Relaxed structures: Sc4As3Te

The amount of Bi in Sc4As3Te was varied, by putting it in place of one As atom (site 1 of 2) in cells of 64 and 16 atoms. In each cell the atoms and the lattice relaxed.

Sc4As3Te (P63/mmc), relaxed in PBEsol:
{"group": "P6_3/mmc", "cell": {"a": 3.895, "c": 25.429}, "sites": [["As", "2a", 0, 0, 0], ["As", "4f", "1/3", "2/3", 0.6202], ["Sc", "4e", 0, 0, 0.1751], ["Sc", "4f", "1/3", "2/3", 0.0585], ["Te", "2c", "1/3", "2/3", 0.25]]}

Sc4As3Te (P63/mmc), relaxed in HSE03:
{"group": "P6_3/mmc", "cell": {"a": 3.931, "c": 25.748}, "sites": [["As", "2a", 0, 0, 0], ["As", "4f", "1/3", "2/3", 0.6206], ["Sc", "4e", 0, 0, 0.1752], ["Sc", "4f", "1/3", "2/3", 0.0585], ["Te", "2c", "1/3", "2/3", 0.25]]}

Sc4As3Te (P63/mmc), relaxed in HSE06:
{"group": "P6_3/mmc", "cell": {"a": 3.928, "c": 25.731}, "sites": [["As", "2a", 0, 0, 0], ["As", "4f", "1/3", "2/3", 0.6206], ["Sc", "4e", 0, 0, 0.1752], ["Sc", "4f", "1/3", "2/3", 0.0585], ["Te", "2c", "1/3", "2/3", 0.25]]}

Bi substituting for As (site 1 of 2) in Sc4As3Te (P63/mmc), 4.17% Bi, relaxed in r2SCAN:
{"group": "P-3m1", "cell": {"a": 7.903, "c": 25.869}, "sites": [["As", "1b", 0, 0, 0.5], ["As", "2d", "1/3", "2/3", 0.125], ["As", "2d", "1/3", "2/3", 0.3801], ["As", "3e", 0, 0.5, 0], ["As", "3f", 0, 0.5, 0.5], ["As", "6i", 0.1667, 0.3335, 0.62], ["As", "6i", 0.167, 0.3341, 0.8785], ["Bi", "1a", 0, 0, 0], ["Sc", "2c", 0, 0, 0.1757], ["Sc", "2c", 0, 0, 0.3259], ["Sc", "2d", "1/3", "2/3", 0.5582], ["Sc", "2d", "1/3", "2/3", 0.9409], ["Sc", "6i", 0.0009, 0.5004, 0.3259], ["Sc", "6i", 0.0053, 0.5027, 0.8229], ["Sc", "6i", 0.1666, 0.3332, 0.4418], ["Sc", "6i", 0.175, 0.35, 0.0617], ["Te", "2d", "1/3", "2/3", 0.7481], ["Te", "6i", 0.1663, 0.3326, 0.251]]}

Bi substituting for As (site 1 of 2) in Sc4As3Te (P63/mmc), 4.17% Bi, relaxed in PBEsol:
{"group": "P-3m1", "cell": {"a": 7.815, "c": 25.495}, "sites": [["As", "1b", 0, 0, 0.5], ["As", "2d", "1/3", "2/3", 0.1253], ["As", "2d", "1/3", "2/3", 0.3806], ["As", "3e", 0, 0.5, 0], ["As", "3f", 0, 0.5, 0.5], ["As", "6i", 0.1668, 0.3335, 0.6196], ["As", "6i", 0.1669, 0.3338, 0.879], ["Bi", "1a", 0, 0, 0], ["Sc", "2c", 0, 0, 0.1759], ["Sc", "2c", 0, 0, 0.3259], ["Sc", "2d", "1/3", "2/3", 0.5582], ["Sc", "2d", "1/3", "2/3", 0.9408], ["Sc", "6i", 0.0011, 0.5006, 0.3259], ["Sc", "6i", 0.0062, 0.5031, 0.8227], ["Sc", "6i", 0.1666, 0.3331, 0.4418], ["Sc", "6i", 0.1756, 0.3511, 0.0619], ["Te", "2d", "1/3", "2/3", 0.7478], ["Te", "6i", 0.1663, 0.3325, 0.251]]}

Bi substituting for As (site 1 of 2) in Sc4As3Te (P63/mmc), 4.17% Bi, relaxed in HSE03:
{"group": "P-3m1", "cell": {"a": 7.888, "c": 25.811}, "sites": [["As", "1b", 0, 0, 0.5], ["As", "2d", "1/3", "2/3", 0.1252], ["As", "2d", "1/3", "2/3", 0.3801], ["As", "3e", 0, 0.5, 0], ["As", "3f", 0, 0.5, 0.5], ["As", "6i", 0.1667, 0.3335, 0.62], ["As", "6i", 0.167, 0.334, 0.8785], ["Bi", "1a", 0, 0, 0], ["Sc", "2c", 0, 0, 0.1758], ["Sc", "2c", 0, 0, 0.3257], ["Sc", "2d", "1/3", "2/3", 0.5582], ["Sc", "2d", "1/3", "2/3", 0.9409], ["Sc", "6i", 0.001, 0.5005, 0.3257], ["Sc", "6i", 0.0057, 0.5029, 0.8227], ["Sc", "6i", 0.1666, 0.3332, 0.4418], ["Sc", "6i", 0.1751, 0.3501, 0.0618], ["Te", "2d", "1/3", "2/3", 0.748], ["Te", "6i", 0.1663, 0.3326, 0.251]]}

Bi substituting for As (site 1 of 2) in Sc4As3Te (P63/mmc), 4.17% Bi, relaxed in HSE06:
{"group": "P-3m1", "cell": {"a": 7.883, "c": 25.793}, "sites": [["As", "1b", 0, 0, 0.5], ["As", "2d", "1/3", "2/3", 0.1252], ["As", "2d", "1/3", "2/3", 0.3801], ["As", "3e", 0, 0.5, 0], ["As", "3f", 0, 0.5, 0.5], ["As", "6i", 0.1667, 0.3335, 0.62], ["As", "6i", 0.167, 0.3341, 0.8785], ["Bi", "1a", 0, 0, 0], ["Sc", "2c", 0, 0, 0.1758], ["Sc", "2c", 0, 0, 0.3257], ["Sc", "2d", "1/3", "2/3", 0.5582], ["Sc", "2d", "1/3", "2/3", 0.9409], ["Sc", "6i", 0.001, 0.5005, 0.3258], ["Sc", "6i", 0.0057, 0.5028, 0.8228], ["Sc", "6i", 0.1666, 0.3332, 0.4418], ["Sc", "6i", 0.175, 0.35, 0.0617], ["Te", "2d", "1/3", "2/3", 0.748], ["Te", "6i", 0.1663, 0.3326, 0.251]]}

Bi substituting for As (site 1 of 2) in Sc4As3Te (P63/mmc), 16.7% Bi, relaxed in r2SCAN:
16
Lattice="3.9716 0 0 -1.9858 3.4395 0 0 0 26.28" pbc="T T T"
Bi 0 0 0
Sc 0 2.293 1.874
As 1.986 1.147 3.394
Sc 0 0 4.826
Te 0 2.293 6.731
Sc 0 0 8.658
As 1.986 1.147 10.048
Sc 0 2.293 11.643
As 0 0 13.14
Sc 1.986 1.147 14.637
As 0 2.293 16.232
Sc 0 0 17.622
Te 1.986 1.147 19.549
Sc 0 0 21.454
As 0 2.293 22.886
Sc 1.986 1.147 24.406

Bi substituting for As (site 1 of 2) in Sc4As3Te (P63/mmc), 16.7% Bi, relaxed in PBEsol:
16
Lattice="3.9184 0 0 -1.9592 3.3934 0 0 0 26.0258" pbc="T T T"
Bi 0 0 0
Sc 0 2.262 1.902
As 1.959 1.131 3.379
Sc 0 0 4.814
Te 0 2.262 6.687
Sc 0 0 8.587
As 1.959 1.131 9.97
Sc 0 2.262 11.534
As 0 0 13.013
Sc 1.959 1.131 14.492
As 0 2.262 16.055
Sc 0 0 17.438
Te 1.959 1.131 19.338
Sc 0 0 21.212
As 0 2.262 22.647
Sc 1.959 1.131 24.124

Bi substituting for As (site 1 of 2) in Sc4As3Te (P63/mmc), 16.7% Bi, relaxed in HSE03:
16
Lattice="3.9646 0 0 -1.9823 3.4334 0 0 0 26.2089" pbc="T T T"
Bi 0 0 0
Sc 0 2.289 1.865
As 1.982 1.144 3.385
Sc 0 0 4.814
Te 0 2.289 6.712
Sc 0 0 8.632
As 1.982 1.144 10.02
Sc 0 2.289 11.612
As 0 0 13.104
Sc 1.982 1.144 14.597
As 0 2.289 16.189
Sc 0 0 17.577
Te 1.982 1.144 19.497
Sc 0 0 21.395
As 0 2.289 22.824
Sc 1.982 1.144 24.343

Bi substituting for As (site 1 of 2) in Sc4As3Te (P63/mmc), 16.7% Bi, relaxed in HSE06:
16
Lattice="3.9634 0 0 -1.9817 3.4324 0 0 0 26.1779" pbc="T T T"
Bi 0 0 0
Sc 0 2.288 1.855
As 1.982 1.144 3.378
Sc 0 0 4.804
Te 0 2.288 6.702
Sc 0 0 8.62
As 1.982 1.144 10.006
Sc 0 2.288 11.598
As 0 0 13.089
Sc 1.982 1.144 14.58
As 0 2.288 16.172
Sc 0 0 17.557
Te 1.982 1.144 19.476
Sc 0 0 21.374
As 0 2.288 22.8
Sc 1.982 1.144 24.323
